Relaxed crystal structures

Ca2LuNi9 (R-3m), relaxed in r2SCAN:
{"group": "R-3m", "cell": {"a": 4.887, "c": 24.247}, "sites": [["Ca", "6c", 0, 0, 0.1407], ["Lu", "3a", 0, 0, 0], ["Ni", "3b", 0, 0, 0.5], ["Ni", "6c", 0, 0, 0.3326], ["Ni", "18h", 0.1658, 0.8342, 0.413]]}

Li2CaNi9 (R-3m), relaxed in r2SCAN:
{"group": "R-3m", "cell": {"a": 4.809, "c": 23.031}, "sites": [["Li", "6c", 0, 0, 0.1441], ["Ca", "3a", 0, 0, 0], ["Ni", "3b", 0, 0, 0.5], ["Ni", "6c", 0, 0, 0.334], ["Ni", "18h", 0.1684, 0.8316, 0.4181]]}

CaY2Co2Ni7 (R-3m), relaxed in r2SCAN:
{"group": "R-3m", "cell": {"a": 4.982, "c": 23.959}, "sites": [["Y", "6c", 0, 0, 0.1379], ["Ca", "3a", 0, 0, 0], ["Ni", "3b", 0, 0, 0.5], ["Co", "6c", 0, 0, 0.332], ["Ni", "18h", 0.1662, 0.8338, 0.4143]]}

LaMg2FeNi8 (R-3m), relaxed in r2SCAN:
{"group": "R-3m", "cell": {"a": 4.942, "c": 23.171}, "sites": [["Mg", "6c", 0, 0, 0.1443], ["La", "3a", 0, 0, 0], ["Fe", "3b", 0, 0, 0.5], ["Ni", "6c", 0, 0, 0.3344], ["Ni", "18h", 0.1696, 0.8304, 0.4194]]}

CaMg2FeNi8 (R-3m), relaxed in r2SCAN:
{"group": "R-3m", "cell": {"a": 4.904, "c": 22.967}, "sites": [["Mg", "6c", 0, 0, 0.1424], ["Ca", "3a", 0, 0, 0], ["Fe", "3b", 0, 0, 0.5], ["Ni", "6c", 0, 0, 0.3342], ["Ni", "18h", 0.1693, 0.8307, 0.4184]]}
